Relaxed point defects in CdAgGaTe3 (I-42d)

Each is one defect in a periodic cell, named by the atoms that it adds and removes. Nearby atoms may have rearranged, and its site needn't be the most stable one. Unless it was free, the lattice is the bulk crystal's, which may come from another functional.

One Cd vacancy (Ag16Cd15Ga16Te48), relaxed in r2SCAN+rVV10:
95
Lattice="0 12.7693 0 12.7693 0 0 15.9616 15.9616 -18.5921" pbc="T T T"
Cd 19.021 19.063 -18.492
Cd 25.669 25.635 -18.504
Te 27.239 14.722 -17.139
Te 17.458 17.188 -17.145
Te 20.652 20.823 -16.951
Te 24.043 23.872 -16.955
Te 24.007 17.484 -16.925
Te 27.091 20.784 -16.935
Te 17.607 23.91 -16.937
Te 20.686 27.208 -16.92
Ag 16.084 19.016 -15.625
Ag 15.842 25.661 -15.617
Ga 25.598 15.908 -15.507
Ga 19.1 16.029 -15.505
Ag 22.341 19.173 -15.491
Ga 25.571 22.337 -15.455
Ga 19.126 22.36 -15.453
Ag 22.354 25.516 -15.491
Te 17.625 14.367 -14.003
Te 24.036 14.365 -13.982
Te 14.303 17.559 -13.999
Te 20.665 17.557 -13.976
Te 17.608 20.716 -14.013
Te 24.026 20.77 -13.962
Te 20.67 23.925 -13.959
Te 14.316 23.976 -14.005
Ga 12.779 12.773 -12.513
Ga 19.136 12.783 -12.532
Ag 15.963 15.959 -12.456
Ga 12.789 19.147 -12.531
Ga 19.148 19.156 -12.523
Ag 15.963 22.343 -12.473
Ag 22.353 15.959 -12.449
Ag 22.35 22.348 -12.407
Te 11.248 11.265 -10.966
Te 17.619 11.255 -10.994
Te 14.308 14.283 -10.974
Te 20.686 14.275 -10.993
Te 17.619 17.647 -10.981
Te 11.243 17.65 -10.989
Te 14.305 20.672 -10.989
Te 20.678 20.66 -10.974
Cd 12.775 9.569 -9.284
Cd 19.155 9.591 -9.296
Cd 9.569 12.774 -9.292
Cd 15.967 12.762 -9.296
Cd 12.768 15.966 -9.296
Cd 19.151 15.956 -9.307
Cd 9.582 19.152 -9.297
Cd 15.959 19.159 -9.3
Te 11.08 8.043 -7.603
Te 17.466 8.058 -7.618
Te 8.061 11.116 -7.601
Te 14.451 11.112 -7.608
Te 11.086 14.43 -7.613
Te 17.479 14.423 -7.609
Te 8.071 17.481 -7.62
Te 14.455 17.496 -7.609
Ag 6.381 6.38 -6.185
Ag 12.765 6.379 -6.141
Ga 9.587 9.594 -6.061
Ga 15.96 9.584 -6.068
Ag 6.378 12.767 -6.117
Ag 12.763 12.768 -6.137
Ga 15.95 15.942 -6.071
Ga 9.577 15.954 -6.069
Te 4.803 4.703 -4.634
Te 11.172 4.697 -4.608
Te 7.959 8.061 -4.635
Te 14.362 8.067 -4.614
Te 4.751 11.123 -4.579
Te 11.169 11.107 -4.591
Te 8.01 14.413 -4.584
Te 14.363 14.43 -4.597
Ga 12.711 3.133 -3.084
Ga 6.371 3.161 -3.137
Ag 3.213 6.389 -3.101
Ag 9.554 6.38 -3.1
Ga 6.396 9.605 -3.139
Ga 12.829 9.631 -3.088
Ag 3.06 12.655 -2.971
Ag 9.706 12.895 -2.971
Te 4.819 1.644 -1.652
Te 1.523 4.723 -1.67
Te 11.246 8.045 -1.669
Te 7.947 11.126 -1.661
Te 7.906 4.69 -1.641
Te 4.858 8.081 -1.639
Te 14 11.275 -1.455
Te 11.532 1.494 -1.447
Cd 9.67 3.067 -0.092
Cd 3.098 9.713 -0.094
Cd 0.002 6.386 0.001
Cd 6.384 6.386 0
Cd 6.385 12.766 -0.002
